Relaxed point defects in Li8Mn13O32 (R32)

Each is one defect in a periodic cell, named by the atoms that it adds and removes. Nearby atoms may have rearranged, and its site needn't be the most stable one. Unless it was free, the lattice is the bulk crystal's, which may come from another functional.

One O vacancy (Li16Mn26O63, net moment 72 μB), relaxed in r2SCAN:
105
Lattice="0 -6.6162 -9.284 5.7298 3.3081 -9.284 0 0 27.8521" pbc="T T T"
O 5.482 -1.483 -12.817
Mn 5.723 1.598 -11.657
Mn 4.29 -0.852 -11.615
O 5.52 0.135 -10.634
O 4.243 -2.178 -10.428
Li 5.721 -3.306 -9.974
Li 2.859 -4.93 -8.747
O 3.025 -3.106 -8.206
O 1.27 -5.878 -8.064
O 4.183 -0.915 -8.062
O 5.714 -3.304 -7.979
Mn 4.183 -2.446 -6.999
Mn 0.038 -5.007 -6.91
O 3.047 -1.56 -5.978
O 4.425 -3.999 -5.866
O 4.19 0.906 -5.873
O 1.166 -4.196 -5.739
Li 2.825 -4.937 -5.159
Mn 5.706 -3.304 -4.649
Li 2.812 -1.691 -4.104
O 1.131 -2.427 -3.591
O 4.253 2.172 -3.512
O 4.414 -2.617 -3.434
O 2.837 0.119 -3.425
O 5.511 -0.145 -3.317
Mn 1.478 0.834 -2.364
Mn 4.25 -4.152 -2.285
Mn 5.711 -1.602 -2.286
Mn 4.304 0.847 -2.323
O 5.727 -3.303 -1.363
O 2.842 1.386 -1.33
O 1.246 -0.804 -1.229
O 4.418 -0.787 -1.219
O 3.042 -3.505 -1.079
O 5.481 1.466 -1.132
Li 2.856 -1.685 -0.534
Mn 2.885 -4.936 0.005
Mn 0.01 -0.031 -0.004
Li 0.033 -3.321 0.526
O 5.498 -1.457 1.137
O 1.545 -4.353 1.179
O 0.052 -1.49 1.222
O 4.422 0.785 1.238
O 2.857 -1.435 1.34
Mn 1.303 -5.793 2.183
Mn 4.308 -0.858 2.331
Mn 5.72 1.57 2.297
Mn 1.492 -0.885 2.363
O 0.011 -0.01 3.307
O 5.549 0.143 3.322
O 0.042 -5.13 3.387
O 2.84 -0.131 3.423
O 4.263 -2.161 3.542
O 1.529 -2.235 3.577
Li 5.727 -3.278 4.043
Li 0.022 -3.267 4.106
Mn 2.866 -1.634 4.669
Li 0.006 -0.016 5.261
Li 2.821 -4.877 5.582
O 1.231 -5.826 5.833
O 3.046 -3.082 5.763
O 1.718 -0.704 5.81
O 4.204 -0.89 5.9
O 5.722 -3.311 5.988
O 3.075 1.552 6.002
Mn 4.271 -2.443 6.951
Mn 2.847 -0.004 7
O 3.114 -1.535 8
O 4.431 -4.009 8.068
O 4.207 0.931 8.095
O 1.164 -4.194 8.181
O 1.727 0.714 8.235
Li 2.825 -4.929 8.761
Mn 0.007 -3.309 9.281
Li 0.034 -6.563 9.855
Li 2.847 -1.678 9.87
O 1.169 -2.413 10.383
O 4.323 2.207 10.433
O 4.457 -2.619 10.5
O 5.689 -0.15 10.543
O 2.914 0.213 10.691
Mn 4.565 0.778 11.396
O 4.431 -0.784 12.622
O 1.258 -0.712 12.69
O 5.35 1.477 12.731
O 3.053 -3.511 12.832
Li 2.862 -1.696 13.355
Mn 2.857 -4.962 13.926
Mn 5.689 -0.049 13.931
Li 0.044 -3.324 14.473
O 1.512 -4.403 15.022
O 0.035 -1.459 15.122
O 4.398 0.78 15.127
O 2.832 -1.398 15.229
Mn 1.468 -0.844 16.262
O 2.834 -0.115 17.32
O 0.064 -5.164 17.363
O 1.517 -2.213 17.446
Li 0.081 -3.311 17.902
Mn 2.851 -1.645 18.549
O 1.708 -0.699 19.676
O 3.079 1.561 19.896
Mn 2.826 0.015 20.877
Mn 4.249 2.441 20.924
O 1.706 0.713 22.075
